Relaxed structures from a DFT study of Nb at the Σ7 (21-30)[0001] symmetric tilt grain boundary in hcp Ru

They can include metastable forms and reference structures, such as a clean host or a free molecule. Learned potentials proposed many of the starting structures, and made any amorphous part.

A periodic cell (NbRu95), relaxed in r2SCAN:
96
Lattice="10.8164 0 0 -5.4082 9.3673 0 0 0 12.787" pbc="T T T"
Nb -0.003 1.561 1.065
Ru 2.736 1.568 1.064
Ru 5.406 1.556 1.064
Ru 8.076 1.568 1.065
Ru -1.378 3.928 1.064
Ru 1.374 3.928 1.064
Ru 4.05 3.9 1.064
Ru 6.762 3.9 1.065
Ru -2.702 6.247 1.064
Ru -0.002 6.239 1.064
Ru 2.697 6.247 1.064
Ru 5.406 6.249 1.064
Ru -4.048 8.553 1.064
Ru -1.358 8.588 1.065
Ru 1.354 8.589 1.064
Ru 4.044 8.553 1.065
Ru 1.369 0.769 3.22
Ru 4.055 0.781 3.203
Ru 6.758 0.78 3.203
Ru 9.443 0.769 3.22
Ru -0.002 3.145 3.219
Ru 2.696 3.119 3.195
Ru 5.406 3.121 3.195
Ru 8.115 3.119 3.195
Ru -1.354 5.465 3.203
Ru 1.35 5.465 3.202
Ru 4.054 5.464 3.195
Ru 6.758 5.465 3.195
Ru -2.706 7.805 3.202
Ru -0.003 7.806 3.196
Ru 2.702 7.806 3.202
Ru 5.406 7.811 3.195
Ru -0.002 1.561 5.32
Ru 2.708 1.569 5.338
Ru 5.406 1.562 5.33
Ru 8.105 1.569 5.338
Ru -1.363 3.903 5.337
Ru 1.359 3.903 5.338
Ru 4.055 3.902 5.325
Ru 6.758 3.903 5.325
Ru -2.707 6.244 5.33
Ru -0.002 6.246 5.328
Ru 2.703 6.244 5.329
Ru 5.407 6.244 5.325
Ru -4.062 8.578 5.338
Ru -1.353 8.586 5.328
Ru 1.349 8.586 5.328
Ru 4.058 8.578 5.338
Ru 1.35 0.781 7.458
Ru 4.058 0.779 7.458
Ru 6.755 0.779 7.458
Ru 9.462 0.781 7.458
Ru -0.002 3.122 7.458
Ru 2.702 3.123 7.458
Ru 5.407 3.124 7.458
Ru 8.11 3.123 7.457
Ru -1.355 5.468 7.457
Ru 1.351 5.468 7.458
Ru 4.055 5.464 7.458
Ru 6.758 5.463 7.457
Ru -2.703 7.804 7.458
Ru -0.002 7.806 7.458
Ru 2.699 7.804 7.458
Ru 5.406 7.805 7.458
Ru -0.002 1.561 9.596
Ru 2.708 1.569 9.577
Ru 5.406 1.562 9.586
Ru 8.105 1.568 9.578
Ru -1.363 3.903 9.578
Ru 1.359 3.903 9.578
Ru 4.054 3.902 9.59
Ru 6.758 3.903 9.591
Ru -2.707 6.244 9.586
Ru -0.002 6.246 9.587
Ru 2.703 6.244 9.586
Ru 5.407 6.244 9.59
Ru -4.062 8.577 9.578
Ru -1.353 8.586 9.588
Ru 1.349 8.585 9.588
Ru 4.058 8.578 9.578
Ru 1.37 0.769 11.695
Ru 4.055 0.781 11.712
Ru 6.758 0.781 11.712
Ru 9.443 0.769 11.695
Ru -0.002 3.145 11.696
Ru 2.697 3.119 11.72
Ru 5.406 3.121 11.72
Ru 8.115 3.119 11.721
Ru -1.354 5.465 11.713
Ru 1.35 5.464 11.713
Ru 4.054 5.464 11.72
Ru 6.759 5.465 11.72
Ru -2.706 7.805 11.713
Ru -0.002 7.806 11.72
Ru 2.703 7.806 11.713
Ru 5.405 7.811 11.72

A periodic cell (NbRu96), relaxed in r2SCAN:
97
Lattice="10.8164 0 0 -5.4082 9.3673 0 0 0 12.787" pbc="T T T"
Ru 5.433 1.554 1.121
Ru 8.141 1.56 1.127
Ru -1.321 3.895 1.116
Ru 1.355 3.908 1.132
Ru 6.798 3.901 1.11
Ru -2.675 6.22 1.112
Ru 0.018 6.236 1.103
Ru 2.731 6.246 1.112
Ru 5.428 6.233 1.127
Ru -1.332 8.581 1.114
Ru 1.381 8.567 1.108
Ru 4.082 8.578 1.117
Ru -0.035 1.601 1.192
Ru 2.762 1.576 1.17
Ru 4.097 3.913 1.155
Ru -4.029 8.485 1.209
Ru 1.38 0.771 3.244
Ru 6.808 0.76 3.223
Ru 5.44 3.131 3.209
Ru 8.141 3.12 3.241
Ru -1.328 5.443 3.233
Ru 6.786 5.447 3.237
Ru 1.381 5.465 3.231
Ru 4.082 5.471 3.245
Ru -2.694 7.76 3.215
Ru 0.054 7.776 3.204
Ru 2.729 7.8 3.236
Ru 4.095 0.758 3.252
Ru 9.486 0.754 3.263
Ru 0.02 3.124 3.261
Ru 2.729 3.132 3.257
Ru 5.407 7.79 3.269
Ru -1.359 8.397 5.2
Ru 2.727 1.567 5.344
Ru 5.535 1.626 5.263
Ru 1.347 3.911 5.314
Ru 4.111 3.914 5.34
Ru 0.034 6.221 5.34
Ru 0.044 1.557 5.369
Ru 8.154 1.556 5.358
Ru -1.333 3.895 5.375
Ru 6.781 3.895 5.359
Ru -2.69 6.213 5.361
Ru 5.446 6.238 5.372
Ru 2.728 6.252 5.365
Ru -4.021 8.575 5.368
Ru 1.381 8.572 5.355
Ru 4.081 8.572 5.378
Ru 4.378 0.468 7.026
Ru 2.666 3.332 7.353
Ru 1.363 0.76 7.471
Ru 6.837 0.792 7.492
Ru 9.497 0.774 7.459
Ru 0.04 3.138 7.482
Ru 8.118 3.116 7.5
Ru 5.472 3.154 7.498
Ru -1.318 5.47 7.502
Ru 1.357 5.482 7.489
Ru 4.091 5.491 7.482
Ru 6.791 5.452 7.507
Ru 0.056 7.717 7.521
Ru -2.675 7.793 7.489
Ru 2.737 7.805 7.506
Ru 5.451 7.814 7.493
Ru 3.603 1.641 8.654
Ru 8.145 1.544 9.63
Ru -0.134 1.556 9.558
Ru -1.335 3.909 9.619
Ru 1.361 3.993 9.626
Ru 2.731 6.231 9.639
Ru 5.428 6.247 9.618
Ru -2.679 6.264 9.626
Ru -4.029 8.545 9.612
Ru 1.374 8.604 9.643
Ru 4.087 8.604 9.626
Ru 6.803 3.922 9.655
Ru 4.093 3.979 9.651
Ru 0.022 6.264 9.651
Ru -1.337 8.566 9.66
Ru 5.638 1.602 9.786
Ru 2.143 1.651 10.218
Ru 4.101 0.765 11.8
Ru 6.811 0.76 11.828
Ru 9.436 0.772 11.777
Ru 0.017 3.149 11.76
Ru 5.426 3.146 11.803
Ru 8.156 3.119 11.773
Ru -1.332 5.448 11.755
Ru 1.367 5.479 11.783
Ru 4.09 5.459 11.786
Ru 6.784 5.476 11.768
Ru 5.386 7.743 11.758
Ru -2.646 7.771 11.759
Ru 0.013 7.821 11.768
Ru 2.73 7.806 11.765
Ru 2.758 3.26 11.887
Nb 1.252 0.602 12.082

A periodic cell (Ru96), relaxed in r2SCAN:
96
Lattice="10.8164 0 0 -5.4082 9.3673 0 0 0 12.787" pbc="T T T"
Ru 0.048 1.567 1.078
Ru 2.752 1.567 1.078
Ru 5.456 1.567 1.078
Ru 8.16 1.567 1.078
Ru -1.304 3.908 1.078
Ru 1.4 3.908 1.077
Ru 4.104 3.908 1.078
Ru 6.808 3.908 1.077
Ru -2.656 6.25 1.078
Ru 0.048 6.25 1.078
Ru 2.752 6.25 1.078
Ru 5.456 6.25 1.078
Ru -4.008 8.592 1.078
Ru -1.304 8.592 1.078
Ru 1.4 8.592 1.078
Ru 4.104 8.592 1.077
Ru 1.4 0.787 3.209
Ru 4.104 0.787 3.208
Ru 6.808 0.787 3.208
Ru 9.512 0.786 3.209
Ru 0.048 3.128 3.209
Ru 2.752 3.128 3.209
Ru 5.456 3.128 3.209
Ru 8.16 3.128 3.209
Ru -1.304 5.47 3.208
Ru 1.4 5.47 3.209
Ru 4.104 5.47 3.208
Ru 6.808 5.47 3.209
Ru -2.657 7.812 3.209
Ru 0.048 7.812 3.209
Ru 2.752 7.812 3.209
Ru 5.456 7.812 3.209
Ru 0.048 1.567 5.34
Ru 2.752 1.567 5.34
Ru 5.456 1.567 5.34
Ru 8.16 1.567 5.34
Ru -1.304 3.908 5.34
Ru 1.4 3.908 5.34
Ru 4.104 3.908 5.34
Ru 6.808 3.908 5.34
Ru -2.656 6.25 5.34
Ru 0.048 6.25 5.34
Ru 2.752 6.25 5.34
Ru 5.456 6.25 5.34
Ru -4.008 8.592 5.34
Ru -1.304 8.592 5.34
Ru 1.4 8.592 5.34
Ru 4.104 8.592 5.34
Ru 1.4 0.787 7.471
Ru 4.104 0.787 7.471
Ru 6.808 0.787 7.471
Ru 9.512 0.786 7.471
Ru 0.048 3.128 7.471
Ru 2.752 3.128 7.471
Ru 5.456 3.128 7.471
Ru 8.16 3.128 7.471
Ru -1.304 5.47 7.471
Ru 1.4 5.47 7.471
Ru 4.104 5.47 7.471
Ru 6.808 5.47 7.471
Ru -2.656 7.812 7.471
Ru 0.048 7.812 7.471
Ru 2.752 7.812 7.471
Ru 5.456 7.812 7.471
Ru 0.048 1.567 9.602
Ru 2.752 1.567 9.602
Ru 5.456 1.567 9.602
Ru 8.16 1.567 9.602
Ru -1.304 3.908 9.602
Ru 1.4 3.908 9.602
Ru 4.104 3.908 9.602
Ru 6.808 3.908 9.602
Ru -2.656 6.25 9.602
Ru 0.048 6.25 9.602
Ru 2.752 6.25 9.602
Ru 5.456 6.25 9.602
Ru -4.008 8.592 9.602
Ru -1.304 8.592 9.602
Ru 1.4 8.592 9.602
Ru 4.104 8.592 9.602
Ru 1.4 0.786 11.733
Ru 4.104 0.786 11.733
Ru 6.808 0.787 11.733
Ru 9.512 0.786 11.733
Ru 0.048 3.128 11.733
Ru 2.752 3.128 11.733
Ru 5.456 3.128 11.733
Ru 8.16 3.128 11.733
Ru -1.304 5.47 11.733
Ru 1.4 5.47 11.733
Ru 4.104 5.47 11.733
Ru 6.808 5.47 11.733
Ru -2.657 7.812 11.733
Ru 0.048 7.812 11.733
Ru 2.752 7.812 11.733
Ru 5.456 7.812 11.733

A periodic cell (NbRu107), relaxed in r2SCAN with the first 16 atoms held:
108
Lattice="4.2623 7.1544 0 -4.2623 7.1544 0 0 0 24.4834" pbc="T T T"
Ru 1.066 2.713 0.559
Ru -1.065 4.311 0.594
Ru 1.066 9.867 0.559
Ru -1.065 11.465 0.594
Ru -3.196 7.284 0.99
Ru 1.066 7.285 0.99
Ru -1.065 8.839 1.774
Ru 3.197 8.84 1.774
Ru 1.066 2.329 22.514
Ru 1.066 9.484 22.514
Ru -1.065 6.449 23.426
Ru 3.197 6.448 23.426
Ru 1.066 4.989 23.677
Ru 1.066 12.144 23.677
Ru -1.065 8.812 23.876
Ru 3.197 8.812 23.876
Ru 1.066 4.817 2.065
Ru 1.066 11.971 2.065
Ru -1.066 6.303 2.335
Ru 3.197 6.303 2.336
Ru 1.065 2.24 3.125
Ru 1.066 9.394 3.125
Ru -1.066 3.789 3.298
Ru -1.066 10.943 3.298
Ru -3.196 6.852 3.827
Ru 1.066 6.852 3.827
Ru -1.065 8.37 4.283
Ru 3.197 8.368 4.283
Ru 1.066 4.301 4.77
Ru 1.065 11.456 4.77
Ru -1.065 5.843 5.027
Ru 3.197 5.843 5.029
Ru -3.197 8.891 5.731
Ru 1.066 8.891 5.731
Ru -1.066 3.27 5.976
Ru -1.066 10.424 5.981
Ru -3.198 6.356 6.511
Ru 1.066 6.356 6.511
Ru -1.066 7.882 6.914
Ru 3.197 7.881 6.909
Ru 1.065 3.8 7.436
Ru 1.065 10.954 7.436
Ru -1.066 5.334 7.664
Ru -1.066 12.486 7.668
Ru -3.199 8.41 8.39
Ru 1.067 8.41 8.39
Ru -1.066 2.784 8.67
Ru -1.066 9.938 8.663
Ru -3.203 5.855 9.103
Ru 1.072 5.854 9.103
Ru -1.066 7.36 9.527
Ru 3.196 7.367 9.54
Ru 1.078 3.284 10.142
Ru 1.052 10.438 10.142
Ru -1.066 4.839 10.255
Ru -1.067 12.004 10.287
Ru -3.178 7.883 11.129
Ru 1.047 7.884 11.129
Ru -1.066 2.225 11.367
Ru -1.067 9.35 11.423
Ru -3.181 5.499 11.633
Ru 1.047 5.5 11.633
Ru 1.057 2.836 12.834
Ru -1.066 4.447 12.797
Ru 1.074 9.99 12.834
Ru -1.066 11.603 12.816
Nb 3.197 7.122 12.972
Ru -1.066 7.02 13.237
Ru -3.168 5.463 14.019
Ru 1.037 5.463 14.019
Ru -1.066 2.333 14.327
Ru -1.065 9.492 14.312
Ru -3.187 7.993 14.596
Ru 1.054 7.992 14.596
Ru -1.066 4.914 15.39
Ru -1.065 12.078 15.375
Ru 1.071 3.366 15.552
Ru 1.06 10.52 15.552
Ru 3.197 7.447 16.127
Ru -1.066 7.45 16.093
Ru -3.199 5.946 16.532
Ru 1.068 5.946 16.532
Ru -1.066 2.856 17.019
Ru -1.066 10.018 17.023
Ru -3.195 8.475 17.285
Ru 1.064 8.475 17.285
Ru -1.066 5.432 17.988
Ru 3.197 5.428 17.989
Ru 1.065 3.894 18.237
Ru 1.066 11.048 18.236
Ru -1.066 7.965 18.766
Ru 3.196 7.966 18.763
Ru -3.195 6.442 19.171
Ru 1.064 6.442 19.171
Ru -1.066 3.367 19.696
Ru -1.066 10.519 19.693
Ru 1.065 1.835 19.917
Ru 1.066 8.99 19.917
Ru -1.066 5.913 20.648
Ru 3.197 5.913 20.649
Ru 1.066 4.385 20.921
Ru 1.065 11.539 20.921
Ru -1.065 8.474 21.351
Ru 3.197 8.472 21.351
Ru -3.196 6.958 21.799
Ru 1.065 6.958 21.799
Ru -1.065 3.901 22.402
Ru -1.065 11.056 22.403

A periodic cell (NbRu107), relaxed in r2SCAN with the first 16 atoms held:
108
Lattice="4.2623 7.1544 0 -4.2623 7.1544 0 0 0 24.4834" pbc="T T T"
Ru 1.066 2.713 0.559
Ru -1.065 4.311 0.594
Ru 1.066 9.867 0.559
Ru -1.065 11.465 0.594
Ru -3.196 7.284 0.99
Ru 1.066 7.285 0.99
Ru -1.065 8.839 1.774
Ru 3.197 8.84 1.774
Ru 1.066 2.329 22.514
Ru 1.066 9.484 22.514
Ru -1.065 6.449 23.426
Ru 3.197 6.448 23.426
Ru 1.066 4.989 23.677
Ru 1.066 12.144 23.677
Ru -1.065 8.812 23.876
Ru 3.197 8.812 23.876
Ru 1.066 4.81 2.069
Ru 1.066 11.965 2.068
Ru -1.065 6.297 2.338
Ru 3.197 6.297 2.338
Ru 1.066 2.226 3.13
Ru 1.066 9.381 3.126
Ru -1.066 3.776 3.3
Ru -1.065 10.93 3.3
Ru -3.196 6.837 3.826
Ru 1.066 6.836 3.833
Ru -1.063 8.351 4.283
Ru 3.196 8.351 4.283
Ru 1.066 4.282 4.771
Ru 1.066 11.433 4.772
Ru -1.065 5.823 5.032
Ru 3.198 5.823 5.032
Ru -3.196 8.865 5.731
Ru 1.066 8.866 5.737
Ru -1.064 3.245 5.983
Ru -1.066 10.399 5.983
Ru -3.197 6.33 6.519
Ru 1.065 6.33 6.516
Ru -1.066 7.845 6.917
Ru 3.197 7.845 6.917
Ru 1.066 3.773 7.443
Ru 1.065 10.923 7.44
Ru -1.067 5.303 7.669
Ru -1.064 12.458 7.669
Ru -3.197 8.373 8.386
Ru 1.066 8.378 8.392
Ru -1.06 2.735 8.673
Ru -1.07 9.89 8.672
Ru -3.196 5.816 9.107
Ru 1.066 5.806 9.103
Ru -1.054 7.337 9.566
Ru 3.184 7.337 9.565
Ru 1.066 3.245 10.143
Ru 1.066 10.371 10.128
Ru -1.062 4.784 10.263
Ru -1.069 11.939 10.263
Ru 1.066 7.903 11.209
Nb -3.197 7.863 11.256
Ru -1.084 2.216 11.452
Ru -1.047 9.37 11.452
Ru -3.197 5.415 11.616
Ru 1.066 5.511 11.623
Ru -1.063 4.483 12.817
Ru -1.067 11.637 12.817
Ru 1.066 2.95 12.882
Ru 1.066 10.025 12.857
Ru -1.032 7.052 13.224
Ru 3.162 7.053 13.222
Ru -3.197 5.522 14.01
Ru 1.066 5.491 14.023
Ru -1.06 2.376 14.317
Ru -1.07 9.53 14.317
Ru -3.197 8.044 14.556
Ru 1.065 8.045 14.591
Ru -1.069 4.948 15.38
Ru -1.061 12.102 15.38
Ru 1.065 10.562 15.55
Ru 1.066 3.398 15.564
Ru -1.068 7.489 16.073
Ru 3.201 7.489 16.073
Ru -3.196 5.97 16.536
Ru 1.066 5.971 16.532
Ru -1.066 2.885 17.024
Ru -1.064 10.039 17.024
Ru -3.196 8.498 17.283
Ru 1.066 8.496 17.277
Ru -1.065 5.451 17.988
Ru 3.196 5.451 17.988
Ru 1.066 3.917 18.237
Ru 1.066 11.071 18.235
Ru -1.065 7.982 18.759
Ru 3.196 7.982 18.759
Ru -3.196 6.457 19.171
Ru 1.066 6.46 19.17
Ru -1.066 3.381 19.69
Ru -1.065 10.536 19.69
Ru 1.066 1.849 19.911
Ru 1.066 9.005 19.913
Ru -1.065 5.923 20.647
Ru 3.197 5.923 20.646
Ru 1.066 4.394 20.922
Ru 1.066 11.549 20.922
Ru -1.065 8.484 21.347
Ru 3.197 8.483 21.347
Ru -3.196 6.966 21.798
Ru 1.066 6.966 21.799
Ru -1.065 3.905 22.403
Ru -1.065 11.059 22.403

A periodic cell (NbRu107), relaxed in r2SCAN with the first 16 atoms held:
108
Lattice="4.2623 7.1544 0 -4.2623 7.1544 0 0 0 24.4834" pbc="T T T"
Ru 1.066 2.713 0.559
Ru -1.065 4.311 0.594
Ru 1.066 9.867 0.559
Ru -1.065 11.465 0.594
Ru -3.196 7.284 0.99
Ru 1.066 7.285 0.99
Ru -1.065 8.839 1.774
Ru 3.197 8.84 1.774
Ru 1.066 2.329 22.514
Ru 1.066 9.484 22.514
Ru -1.065 6.449 23.426
Ru 3.197 6.448 23.426
Ru 1.066 4.989 23.677
Ru 1.066 12.144 23.677
Ru -1.065 8.812 23.876
Ru 3.197 8.812 23.876
Ru 1.065 4.809 2.068
Ru 1.067 11.963 2.067
Ru -1.066 6.294 2.335
Ru 3.197 6.295 2.337
Ru 1.066 2.223 3.125
Ru 1.065 9.377 3.125
Ru -1.065 3.771 3.298
Ru -1.066 10.929 3.295
Ru -3.197 6.832 3.832
Ru 1.067 6.832 3.832
Ru -1.065 8.349 4.284
Ru 3.198 8.347 4.285
Ru 1.066 4.271 4.775
Ru 1.065 11.425 4.775
Ru -1.065 5.815 5.036
Ru 3.197 5.819 5.035
Ru -3.197 8.852 5.739
Ru 1.066 8.852 5.739
Ru -1.065 3.235 5.99
Ru -1.065 10.384 5.994
Ru -3.189 6.322 6.521
Ru 1.058 6.322 6.521
Ru -1.066 7.824 6.89
Ru 3.197 7.82 6.912
Ru 1.064 3.761 7.444
Ru 1.067 10.915 7.443
Ru -1.065 12.447 7.643
Ru -1.065 5.291 7.664
Ru -3.204 8.362 8.395
Ru 1.073 8.362 8.395
Ru -1.066 2.728 8.674
Ru -1.065 9.899 8.677
Ru -3.236 5.787 9.1
Ru 1.106 5.787 9.099
Ru 3.196 7.334 9.576
Nb -1.066 7.345 9.747
Ru 1.086 3.209 10.159
Ru -1.065 4.726 10.247
Ru 1.047 10.363 10.16
Ru -1.066 11.954 10.29
Ru -3.259 7.901 11.283
Ru 1.128 7.901 11.284
Ru -1.065 2.247 11.435
Ru -1.066 9.366 11.511
Ru -3.152 5.506 11.611
Ru 1.02 5.506 11.61
Ru -1.065 4.501 12.822
Ru -1.066 11.66 12.8
Ru 1.059 2.915 12.856
Ru 1.073 10.07 12.856
Ru -1.066 7.076 13.21
Ru 3.196 7.068 13.275
Ru -3.203 5.519 14.012
Ru 1.072 5.518 14.011
Ru -1.065 2.397 14.328
Ru -1.065 9.548 14.316
Ru -3.198 8.055 14.579
Ru 1.066 8.056 14.579
Ru -1.066 4.963 15.379
Ru -1.066 12.121 15.373
Ru 1.067 3.421 15.553
Ru 1.064 10.576 15.553
Ru -1.065 7.504 16.075
Ru 3.197 7.508 16.078
Ru -3.194 5.985 16.531
Ru 1.064 5.985 16.531
Ru -1.065 2.899 17.022
Ru -1.065 10.055 17.024
Ru -3.195 8.511 17.279
Ru 1.065 8.511 17.279
Ru -1.065 5.461 17.989
Ru 3.197 5.462 17.985
Ru 1.066 3.928 18.235
Ru 1.066 11.082 18.235
Ru -1.066 7.992 18.757
Ru 3.196 7.993 18.76
Ru -3.197 6.467 19.171
Ru 1.066 6.467 19.171
Ru -1.066 3.39 19.69
Ru -1.066 10.545 19.689
Ru 1.066 1.859 19.912
Ru 1.066 9.014 19.913
Ru -1.065 5.929 20.647
Ru 3.197 5.928 20.646
Ru 1.066 4.4 20.922
Ru 1.066 11.554 20.922
Ru -1.065 8.489 21.347
Ru 3.197 8.489 21.347
Ru -3.196 6.97 21.799
Ru 1.065 6.97 21.799
Ru -1.065 3.906 22.403
Ru -1.065 11.061 22.403

A periodic cell (NbRu107), relaxed in r2SCAN with the first 16 atoms held:
108
Lattice="4.2623 7.1544 0 -4.2623 7.1544 0 0 0 24.4834" pbc="T T T"
Ru 1.066 2.713 0.559
Ru -1.065 4.311 0.594
Ru 1.066 9.867 0.559
Ru -1.065 11.465 0.594
Ru -3.196 7.284 0.99
Ru 1.066 7.285 0.99
Ru -1.065 8.839 1.774
Ru 3.197 8.84 1.774
Ru 1.066 2.329 22.514
Ru 1.066 9.484 22.514
Ru -1.065 6.449 23.426
Ru 3.197 6.448 23.426
Ru 1.066 4.989 23.677
Ru 1.066 12.144 23.677
Ru -1.065 8.812 23.876
Ru 3.197 8.812 23.876
Ru 1.066 4.817 2.067
Ru 1.066 11.971 2.067
Ru -1.066 6.303 2.336
Ru 3.197 6.303 2.336
Ru 1.066 2.243 3.125
Ru 1.066 9.396 3.126
Ru -1.066 3.789 3.298
Ru -1.066 10.944 3.298
Ru -3.196 6.854 3.828
Ru 1.066 6.854 3.828
Ru -1.065 8.373 4.286
Ru 3.197 8.373 4.286
Ru 1.066 4.303 4.771
Ru 1.066 11.458 4.771
Ru -1.065 5.845 5.03
Ru 3.197 5.845 5.03
Ru -3.197 8.891 5.739
Ru 1.066 8.892 5.737
Ru -1.066 3.272 5.984
Ru -1.065 10.426 5.984
Ru -3.197 6.358 6.511
Ru 1.065 6.36 6.512
Ru -1.065 7.882 6.92
Ru 3.196 7.882 6.92
Ru 1.065 3.809 7.437
Ru 1.065 10.961 7.437
Ru -1.065 5.337 7.667
Ru -1.066 12.491 7.666
Ru -3.197 8.418 8.389
Ru 1.065 8.415 8.397
Ru -1.066 2.789 8.667
Ru -1.065 9.944 8.667
Ru -3.196 5.858 9.097
Ru 1.066 5.86 9.105
Ru -1.069 7.376 9.556
Ru 3.199 7.376 9.556
Ru 1.066 3.286 10.137
Ru 1.066 10.444 10.147
Ru -1.069 4.846 10.267
Ru -1.063 12.001 10.267
Ru -3.196 7.902 11.182
Ru 1.066 7.914 11.159
Ru -1.061 2.217 11.418
Ru -1.07 9.371 11.419
Ru -3.197 5.537 11.63
Ru 1.065 5.514 11.632
Ru 1.066 2.941 12.798
Ru -1.075 4.478 12.801
Ru 1.066 10.027 12.808
Ru -1.056 11.633 12.801
Ru -0.959 7.051 13.123
Ru 3.09 7.051 13.123
Ru -3.197 5.437 14.024
Ru 1.065 5.472 14.023
Ru -1.096 2.371 14.298
Ru -1.034 9.526 14.298
Nb -3.197 7.981 14.446
Ru 1.065 8.031 14.558
Ru -1.067 4.908 15.385
Ru -1.063 12.062 15.385
Ru 1.066 3.371 15.563
Ru 1.066 10.516 15.58
Ru -1.054 7.462 16.071
Ru 3.186 7.462 16.071
Ru -3.196 5.935 16.536
Ru 1.066 5.928 16.53
Ru -1.061 2.851 17.014
Ru -1.07 10.005 17.014
Ru -3.196 8.478 17.297
Ru 1.066 8.474 17.285
Ru -1.066 5.427 17.988
Ru 3.197 5.427 17.988
Ru 1.066 3.891 18.232
Ru 1.066 11.046 18.235
Ru -1.067 7.957 18.759
Ru 3.198 7.957 18.759
Ru -3.196 6.44 19.167
Ru 1.066 6.442 19.168
Ru -1.065 3.364 19.691
Ru -1.066 10.519 19.691
Ru 1.066 1.831 19.918
Ru 1.066 8.988 19.912
Ru -1.065 5.911 20.645
Ru 3.197 5.91 20.645
Ru 1.066 4.385 20.924
Ru 1.066 11.537 20.924
Ru -1.064 8.473 21.351
Ru 3.197 8.473 21.351
Ru -3.196 6.956 21.8
Ru 1.066 6.956 21.796
Ru -1.065 3.898 22.403
Ru -1.064 11.053 22.403

A periodic cell (NbRu107), relaxed in r2SCAN with the first 16 atoms held:
108
Lattice="4.2623 7.1544 0 -4.2623 7.1544 0 0 0 24.4834" pbc="T T T"
Ru 1.066 2.713 0.559
Ru -1.065 4.311 0.594
Ru 1.066 9.867 0.559
Ru -1.065 11.465 0.594
Ru -3.196 7.284 0.99
Ru 1.066 7.285 0.99
Ru -1.065 8.839 1.774
Ru 3.197 8.84 1.774
Ru 1.066 2.329 22.514
Ru 1.066 9.484 22.514
Ru -1.065 6.449 23.426
Ru 3.197 6.448 23.426
Ru 1.066 4.989 23.677
Ru 1.066 12.144 23.677
Ru -1.065 8.812 23.876
Ru 3.197 8.812 23.876
Ru 1.067 4.813 2.066
Ru 1.066 11.968 2.066
Ru -1.065 6.301 2.335
Ru 3.197 6.301 2.336
Ru 1.065 2.236 3.125
Ru 1.067 9.39 3.125
Ru -1.065 3.783 3.297
Ru -1.065 10.937 3.3
Ru -3.195 6.847 3.825
Ru 1.066 6.847 3.826
Ru -1.065 8.361 4.278
Ru 3.198 8.363 4.279
Ru 1.066 4.296 4.768
Ru 1.066 11.45 4.768
Ru -1.065 5.836 5.025
Ru 3.197 5.838 5.026
Ru -3.195 8.882 5.731
Ru 1.065 8.882 5.731
Ru -1.065 3.262 5.981
Ru -1.065 10.416 5.975
Ru -3.196 6.347 6.511
Ru 1.065 6.347 6.511
Ru -1.065 7.87 6.91
Ru 3.197 7.872 6.91
Ru 1.067 3.789 7.434
Ru 1.064 10.943 7.434
Ru -1.065 5.315 7.662
Ru -1.065 12.474 7.658
Ru -3.191 8.404 8.393
Ru 1.06 8.403 8.393
Ru -1.065 9.934 8.65
Ru -1.065 2.767 8.659
Ru -3.202 5.842 9.099
Ru 1.072 5.842 9.099
Ru -1.066 7.344 9.524
Ru 3.197 7.363 9.521
Ru 1.046 3.271 10.141
Ru 1.087 10.426 10.141
Ru -1.065 4.833 10.269
Ru -1.065 11.993 10.273
Ru -3.258 7.837 11.156
Ru 1.127 7.837 11.155
Ru -1.065 2.206 11.424
Nb -1.065 9.263 11.44
Ru -3.183 5.484 11.635
Ru 1.052 5.484 11.635
Ru -1.065 4.458 12.817
Ru -1.065 11.628 12.799
Ru 1.041 2.865 12.862
Ru 1.091 10.02 12.863
Ru -1.065 7.022 13.242
Ru 3.196 7.04 13.261
Ru -3.203 5.472 14.024
Ru 1.072 5.471 14.024
Ru -1.065 2.343 14.339
Ru -1.065 9.513 14.346
Ru -3.194 8.02 14.596
Ru 1.063 8.02 14.595
Ru -1.065 4.916 15.388
Ru -1.065 12.074 15.389
Ru 1.067 3.379 15.562
Ru 1.064 10.534 15.562
Ru -1.065 7.463 16.083
Ru 3.197 7.468 16.086
Ru -3.195 5.951 16.538
Ru 1.065 5.951 16.538
Ru -1.065 2.865 17.027
Ru -1.065 10.021 17.033
Ru -3.194 8.477 17.285
Ru 1.064 8.477 17.285
Ru -1.065 5.434 17.994
Ru 3.197 5.437 17.992
Ru 1.066 3.901 18.243
Ru 1.066 11.056 18.243
Ru -1.066 7.967 18.77
Ru 3.197 7.967 18.768
Ru -3.196 6.447 19.173
Ru 1.065 6.447 19.173
Ru -1.065 3.369 19.696
Ru -1.066 10.524 19.694
Ru 1.066 1.839 19.918
Ru 1.067 8.994 19.918
Ru -1.065 5.915 20.648
Ru 3.197 5.914 20.647
Ru 1.066 4.386 20.922
Ru 1.066 11.541 20.922
Ru -1.065 8.475 21.351
Ru 3.198 8.474 21.352
Ru -3.197 6.959 21.8
Ru 1.066 6.96 21.8
Ru -1.065 3.903 22.407
Ru -1.065 11.057 22.406
